Relaxed structures from a DFT study of Ta(NH3)I2 adsorbed on N-terminated ε-TaN(10-11)

They can include metastable forms and reference structures, such as a clean host or a free molecule. Learned potentials proposed many of the starting structures, and made any amorphous part.

A slab (H3I2N49Ta49), relaxed in rev-vdW-DF2 with the first 56 atoms held:
103
Lattice="10.7408 0 0 0 10.4199 0 0 0 25" pbc="T T F"
N 3.712 1.023 6
N 9.083 3.628 6
N 3.712 6.233 6
N 9.083 8.838 6
Ta 5.541 0 6.553
Ta 0.17 2.605 6.553
Ta 5.541 5.21 6.553
Ta 0.17 7.815 6.553
Ta 2.224 0 6.961
N 7.594 0.559 6.961
Ta 7.594 2.605 6.961
N 2.224 3.164 6.961
Ta 2.224 5.21 6.961
N 7.594 5.769 6.961
Ta 7.594 7.815 6.961
N 2.224 8.374 6.961
Ta 9.648 0 7.369
Ta 4.277 2.605 7.369
Ta 9.648 5.21 7.369
Ta 4.277 7.815 7.369
N 0.735 1.023 7.922
N 6.106 3.628 7.922
N 0.735 6.233 7.922
N 6.106 8.838 7.922
N 5.292 1.023 8.447
N 10.662 3.628 8.447
N 5.292 6.233 8.447
N 10.662 8.838 8.447
Ta 7.12 0 9
Ta 1.75 2.605 9
Ta 7.12 5.21 9
Ta 1.75 7.815 9
Ta 3.803 0 9.408
N 9.174 0.559 9.408
Ta 9.174 2.605 9.408
N 3.803 3.164 9.408
Ta 3.803 5.21 9.408
N 9.174 5.769 9.408
Ta 9.174 7.815 9.408
N 3.803 8.374 9.408
Ta 0.486 0 9.816
Ta 5.857 2.605 9.816
Ta 0.486 5.21 9.816
Ta 5.857 7.815 9.816
N 2.315 1.023 10.369
N 7.685 3.628 10.369
N 2.315 6.233 10.369
N 7.685 8.838 10.369
N 6.872 1.023 10.894
N 1.501 3.628 10.894
N 6.872 6.233 10.894
N 1.501 8.838 10.894
Ta 8.7 0 11.447
Ta 3.33 2.605 11.447
Ta 8.7 5.21 11.447
Ta 3.33 7.815 11.447
N 5.391 3.181 11.822
Ta 0.025 7.793 11.845
N 0.013 0.553 11.855
Ta 0.016 2.598 11.859
Ta 5.382 5.22 11.862
N 0.019 5.755 11.861
N 5.387 8.372 11.855
Ta 5.392 10.415 11.859
Ta 2.065 -0.001 12.273
Ta 7.449 2.594 12.252
Ta 2.068 5.213 12.28
Ta 7.444 7.81 12.266
N 3.891 1.029 12.779
N 9.262 3.625 12.789
N 3.882 6.247 12.811
N 9.283 8.822 12.789
N 8.436 0.964 13.336
N 8.412 6.197 13.343
N 3.047 8.827 13.348
N 3.05 3.6 13.374
Ta 4.944 2.651 13.847
Ta 10.351 5.19 13.938
Ta 4.975 7.851 13.93
Ta 10.364 10.401 13.928
N 6.996 3.187 14.226
N 1.65 0.582 14.342
Ta 1.468 2.587 14.321
Ta 6.86 5.245 14.347
N 1.603 5.808 14.295
Ta 1.493 7.807 14.262
N 7.018 8.411 14.317
Ta 6.879 10.414 14.284
Ta 3.773 0.065 14.585
Ta 9.092 7.824 14.59
Ta 9.065 2.535 14.65
Ta 3.728 5.212 14.668
N 10.68 3.57 15.172
N 5.331 6.262 15.155
N 0.004 8.775 15.162
N 5.364 1.109 15.346
Ta 6.59 2.538 16.121
I 2.849 3.744 16.959
I 7.405 4.878 17.398
H 6.453 0.293 17.817
N 6.754 1.253 18.025
H 7.731 1.209 18.33
H 6.194 1.59 18.817

A slab (H3I2N49Ta49), relaxed in rev-vdW-DF2 with the first 56 atoms held:
103
Lattice="10.7408 0 0 0 10.4199 0 0 0 25" pbc="T T F"
N 3.712 1.023 6
N 9.083 3.628 6
N 3.712 6.233 6
N 9.083 8.838 6
Ta 5.541 0 6.553
Ta 0.17 2.605 6.553
Ta 5.541 5.21 6.553
Ta 0.17 7.815 6.553
Ta 2.224 0 6.961
N 7.594 0.559 6.961
Ta 7.594 2.605 6.961
N 2.224 3.164 6.961
Ta 2.224 5.21 6.961
N 7.594 5.769 6.961
Ta 7.594 7.815 6.961
N 2.224 8.374 6.961
Ta 9.648 0 7.369
Ta 4.277 2.605 7.369
Ta 9.648 5.21 7.369
Ta 4.277 7.815 7.369
N 0.735 1.023 7.922
N 6.106 3.628 7.922
N 0.735 6.233 7.922
N 6.106 8.838 7.922
N 5.292 1.023 8.447
N 10.662 3.628 8.447
N 5.292 6.233 8.447
N 10.662 8.838 8.447
Ta 7.12 0 9
Ta 1.75 2.605 9
Ta 7.12 5.21 9
Ta 1.75 7.815 9
Ta 3.803 0 9.408
N 9.174 0.559 9.408
Ta 9.174 2.605 9.408
N 3.803 3.164 9.408
Ta 3.803 5.21 9.408
N 9.174 5.769 9.408
Ta 9.174 7.815 9.408
N 3.803 8.374 9.408
Ta 0.486 0 9.816
Ta 5.857 2.605 9.816
Ta 0.486 5.21 9.816
Ta 5.857 7.815 9.816
N 2.315 1.023 10.369
N 7.685 3.628 10.369
N 2.315 6.233 10.369
N 7.685 8.838 10.369
N 6.872 1.023 10.894
N 1.501 3.628 10.894
N 6.872 6.233 10.894
N 1.501 8.838 10.894
Ta 8.7 0 11.447
Ta 3.33 2.605 11.447
Ta 8.7 5.21 11.447
Ta 3.33 7.815 11.447
N 5.392 3.178 11.829
N 0.009 5.754 11.848
Ta 0.023 7.796 11.85
Ta 5.39 0.002 11.861
N 0.011 0.546 11.853
Ta 0.013 2.591 11.852
Ta 5.39 5.213 11.862
N 5.395 8.376 11.865
Ta 7.445 2.587 12.259
Ta 2.063 5.218 12.268
Ta 7.454 7.812 12.279
Ta 2.063 10.412 12.268
N 3.878 1.025 12.784
N 9.267 3.615 12.79
N 3.896 6.237 12.812
N 9.28 8.834 12.787
N 8.439 0.963 13.339
N 3.029 3.614 13.334
N 3.065 8.835 13.348
N 8.431 6.18 13.389
Ta 4.896 2.642 13.853
Ta 10.366 5.153 13.91
Ta 4.984 7.856 13.948
Ta 10.364 10.382 13.918
N 6.974 3.16 14.229
Ta 6.874 0.016 14.269
N 1.633 0.556 14.345
Ta 1.495 2.578 14.277
N 1.632 5.794 14.319
Ta 1.508 7.804 14.256
N 7.001 8.442 14.29
Ta 6.855 5.209 14.391
Ta 3.725 0.089 14.6
Ta 3.73 5.243 14.608
Ta 9.054 2.526 14.676
Ta 9.075 7.809 14.65
N 0.027 3.561 15.138
N 5.324 6.252 15.18
N 0.015 8.753 15.157
N 5.388 1.105 15.338
Ta 6.528 2.557 16.116
I 8.308 6.358 16.924
I 8.856 1.931 17.583
H 6.185 4.566 17.967
H 4.836 3.636 18.137
N 5.857 3.594 18.061
H 6.243 3.227 18.939

A slab (H3I2N49Ta49), relaxed in rev-vdW-DF2 with the first 56 atoms held:
103
Lattice="10.7408 0 0 0 10.4199 0 0 0 25" pbc="T T F"
N 3.712 1.023 6
N 9.083 3.628 6
N 3.712 6.233 6
N 9.083 8.838 6
Ta 5.541 0 6.553
Ta 0.17 2.605 6.553
Ta 5.541 5.21 6.553
Ta 0.17 7.815 6.553
Ta 2.224 0 6.961
N 7.594 0.559 6.961
Ta 7.594 2.605 6.961
N 2.224 3.164 6.961
Ta 2.224 5.21 6.961
N 7.594 5.769 6.961
Ta 7.594 7.815 6.961
N 2.224 8.374 6.961
Ta 9.648 0 7.369
Ta 4.277 2.605 7.369
Ta 9.648 5.21 7.369
Ta 4.277 7.815 7.369
N 0.735 1.023 7.922
N 6.106 3.628 7.922
N 0.735 6.233 7.922
N 6.106 8.838 7.922
N 5.292 1.023 8.447
N 10.662 3.628 8.447
N 5.292 6.233 8.447
N 10.662 8.838 8.447
Ta 7.12 0 9
Ta 1.75 2.605 9
Ta 7.12 5.21 9
Ta 1.75 7.815 9
Ta 3.803 0 9.408
N 9.174 0.559 9.408
Ta 9.174 2.605 9.408
N 3.803 3.164 9.408
Ta 3.803 5.21 9.408
N 9.174 5.769 9.408
Ta 9.174 7.815 9.408
N 3.803 8.374 9.408
Ta 0.486 0 9.816
Ta 5.857 2.605 9.816
Ta 0.486 5.21 9.816
Ta 5.857 7.815 9.816
N 2.315 1.023 10.369
N 7.685 3.628 10.369
N 2.315 6.233 10.369
N 7.685 8.838 10.369
N 6.872 1.023 10.894
N 1.501 3.628 10.894
N 6.872 6.233 10.894
N 1.501 8.838 10.894
Ta 8.7 0 11.447
Ta 3.33 2.605 11.447
Ta 8.7 5.21 11.447
Ta 3.33 7.815 11.447
N 5.386 3.185 11.804
N 0.007 0.547 11.851
Ta 0.017 2.592 11.861
Ta 5.385 5.223 11.859
N 0.023 5.752 11.862
Ta 0.026 7.794 11.851
N 5.394 8.375 11.86
Ta 5.392 10.417 11.861
Ta 7.443 2.591 12.262
Ta 2.082 5.217 12.287
Ta 7.449 7.814 12.274
Ta 2.054 10.404 12.262
N 3.87 1.008 12.768
N 9.266 3.617 12.809
N 3.892 6.246 12.818
N 9.285 8.832 12.792
N 3.055 8.828 13.341
N 8.43 0.988 13.355
N 3.052 3.6 13.379
N 8.447 6.202 13.365
Ta 4.918 2.605 13.804
Ta 10.381 5.204 13.92
Ta 4.985 7.857 13.93
Ta 10.349 10.415 13.93
Ta 6.881 0.02 14.313
N 1.63 0.545 14.339
Ta 1.477 2.562 14.254
N 6.967 3.18 14.259
Ta 6.851 5.221 14.306
N 1.65 5.809 14.317
Ta 1.503 7.813 14.273
N 7.022 8.449 14.312
Ta 3.724 0.072 14.591
Ta 9.114 7.83 14.594
Ta 9.063 2.576 14.675
Ta 3.779 5.212 14.678
N 0.018 3.549 15.144
N 5.381 6.275 15.141
N 0.01 8.78 15.173
N 5.351 1.098 15.335
Ta 6.188 2.76 16.131
I 8.119 4.7 17.011
I 3.819 4.075 17.405
H 5.842 0.628 17.946
N 6.353 1.509 18.075
H 7.337 1.269 18.23
H 5.998 1.954 18.927

A slab (H3I2N49Ta49), relaxed in rev-vdW-DF2 with the first 56 atoms held:
103
Lattice="10.7408 0 0 0 10.4199 0 0 0 25" pbc="T T F"
N 3.712 1.023 6
N 9.083 3.628 6
N 3.712 6.233 6
N 9.083 8.838 6
Ta 5.541 0 6.553
Ta 0.17 2.605 6.553
Ta 5.541 5.21 6.553
Ta 0.17 7.815 6.553
Ta 2.224 0 6.961
N 7.594 0.559 6.961
Ta 7.594 2.605 6.961
N 2.224 3.164 6.961
Ta 2.224 5.21 6.961
N 7.594 5.769 6.961
Ta 7.594 7.815 6.961
N 2.224 8.374 6.961
Ta 9.648 0 7.369
Ta 4.277 2.605 7.369
Ta 9.648 5.21 7.369
Ta 4.277 7.815 7.369
N 0.735 1.023 7.922
N 6.106 3.628 7.922
N 0.735 6.233 7.922
N 6.106 8.838 7.922
N 5.292 1.023 8.447
N 10.662 3.628 8.447
N 5.292 6.233 8.447
N 10.662 8.838 8.447
Ta 7.12 0 9
Ta 1.75 2.605 9
Ta 7.12 5.21 9
Ta 1.75 7.815 9
Ta 3.803 0 9.408
N 9.174 0.559 9.408
Ta 9.174 2.605 9.408
N 3.803 3.164 9.408
Ta 3.803 5.21 9.408
N 9.174 5.769 9.408
Ta 9.174 7.815 9.408
N 3.803 8.374 9.408
Ta 0.486 0 9.816
Ta 5.857 2.605 9.816
Ta 0.486 5.21 9.816
Ta 5.857 7.815 9.816
N 2.315 1.023 10.369
N 7.685 3.628 10.369
N 2.315 6.233 10.369
N 7.685 8.838 10.369
N 6.872 1.023 10.894
N 1.501 3.628 10.894
N 6.872 6.233 10.894
N 1.501 8.838 10.894
Ta 8.7 0 11.447
Ta 3.33 2.605 11.447
Ta 8.7 5.21 11.447
Ta 3.33 7.815 11.447
N 5.39 3.176 11.812
Ta 0.024 7.797 11.845
N 0.009 0.554 11.852
Ta 0.017 2.603 11.862
Ta 5.378 5.219 11.855
N 0.021 5.755 11.865
N 5.384 8.365 11.858
Ta 5.397 10.408 11.864
Ta 7.45 2.584 12.244
Ta 2.076 5.218 12.28
Ta 7.442 7.815 12.268
Ta 2.063 10.415 12.278
N 3.882 1.021 12.778
N 9.263 3.635 12.79
N 3.889 6.245 12.815
N 9.283 8.831 12.781
N 8.425 6.21 13.329
N 8.44 0.962 13.4
N 3.038 3.599 13.365
N 3.052 8.821 13.362
Ta 4.931 2.641 13.82
Ta 10.351 5.199 13.949
Ta 4.982 7.844 13.937
Ta 10.371 10.396 13.91
N 6.963 3.192 14.175
Ta 1.469 2.592 14.318
Ta 6.86 5.225 14.29
N 1.616 5.816 14.291
Ta 1.491 7.809 14.265
N 7.029 8.377 14.335
Ta 6.849 10.395 14.304
N 1.646 0.578 14.352
Ta 3.771 0.071 14.592
Ta 9.092 7.83 14.584
Ta 9.016 2.603 14.661
Ta 3.742 5.188 14.674
N 10.699 3.574 15.162
N 5.379 6.223 15.169
N 10.738 8.792 15.165
N 5.372 1.138 15.337
Ta 6.502 2.664 16.079
I 8.437 0.714 16.929
I 2.78 3.937 17.052
H 5.917 4.968 17.427
N 6.401 4.138 17.803
H 7.343 4.438 18.08
H 5.892 3.834 18.642

A slab (H3I2N49Ta49), relaxed in rev-vdW-DF2 with the first 56 atoms held:
103
Lattice="10.7408 0 0 0 10.4199 0 0 0 25" pbc="T T F"
N 3.712 1.023 6
N 9.083 3.628 6
N 3.712 6.233 6
N 9.083 8.838 6
Ta 5.541 0 6.553
Ta 0.17 2.605 6.553
Ta 5.541 5.21 6.553
Ta 0.17 7.815 6.553
Ta 2.224 0 6.961
N 7.594 0.559 6.961
Ta 7.594 2.605 6.961
N 2.224 3.164 6.961
Ta 2.224 5.21 6.961
N 7.594 5.769 6.961
Ta 7.594 7.815 6.961
N 2.224 8.374 6.961
Ta 9.648 0 7.369
Ta 4.277 2.605 7.369
Ta 9.648 5.21 7.369
Ta 4.277 7.815 7.369
N 0.735 1.023 7.922
N 6.106 3.628 7.922
N 0.735 6.233 7.922
N 6.106 8.838 7.922
N 5.292 1.023 8.447
N 10.662 3.628 8.447
N 5.292 6.233 8.447
N 10.662 8.838 8.447
Ta 7.12 0 9
Ta 1.75 2.605 9
Ta 7.12 5.21 9
Ta 1.75 7.815 9
Ta 3.803 0 9.408
N 9.174 0.559 9.408
Ta 9.174 2.605 9.408
N 3.803 3.164 9.408
Ta 3.803 5.21 9.408
N 9.174 5.769 9.408
Ta 9.174 7.815 9.408
N 3.803 8.374 9.408
Ta 0.486 0 9.816
Ta 5.857 2.605 9.816
Ta 0.486 5.21 9.816
Ta 5.857 7.815 9.816
N 2.315 1.023 10.369
N 7.685 3.628 10.369
N 2.315 6.233 10.369
N 7.685 8.838 10.369
N 6.872 1.023 10.894
N 1.501 3.628 10.894
N 6.872 6.233 10.894
N 1.501 8.838 10.894
Ta 8.7 0 11.447
Ta 3.33 2.605 11.447
Ta 8.7 5.21 11.447
Ta 3.33 7.815 11.447
Ta 0.014 2.599 11.845
N 5.39 3.175 11.807
N 0.013 0.56 11.855
Ta 5.384 5.206 11.858
N 0.015 5.763 11.858
Ta 0.019 7.802 11.853
N 5.382 8.371 11.864
Ta 5.387 10.414 11.864
Ta 7.447 2.592 12.264
Ta 2.081 5.222 12.275
Ta 7.438 7.819 12.267
Ta 2.07 10.41 12.256
N 3.897 1.026 12.801
N 9.284 3.627 12.798
N 3.897 6.233 12.823
N 9.269 8.835 12.79
N 8.392 0.975 13.347
N 3.055 3.62 13.304
N 8.414 6.212 13.341
N 3.037 8.796 13.373
Ta 10.326 0.023 13.917
Ta 4.989 2.633 13.86
Ta 10.368 5.212 13.943
Ta 4.996 7.809 13.936
N 1.585 0.582 14.24
Ta 6.865 5.194 14.246
Ta 6.808 0.042 14.315
N 7.011 3.173 14.315
N 1.625 5.808 14.305
Ta 1.476 7.814 14.27
N 7.002 8.445 14.315
Ta 1.602 2.576 14.36
Ta 9.142 2.615 14.602
Ta 9.093 7.854 14.593
Ta 3.651 0.044 14.657
Ta 3.689 5.132 14.696
N 5.395 6.162 15.132
N 0.032 3.563 15.16
N 10.722 8.804 15.161
N 5.342 1.076 15.341
Ta 3.989 2.338 16.369
H 6.687 2.791 16.587
N 5.958 2.99 17.296
I 2.79 0.052 17.448
H 5.997 3.988 17.54
I 3.115 4.819 17.537
H 6.189 2.452 18.138
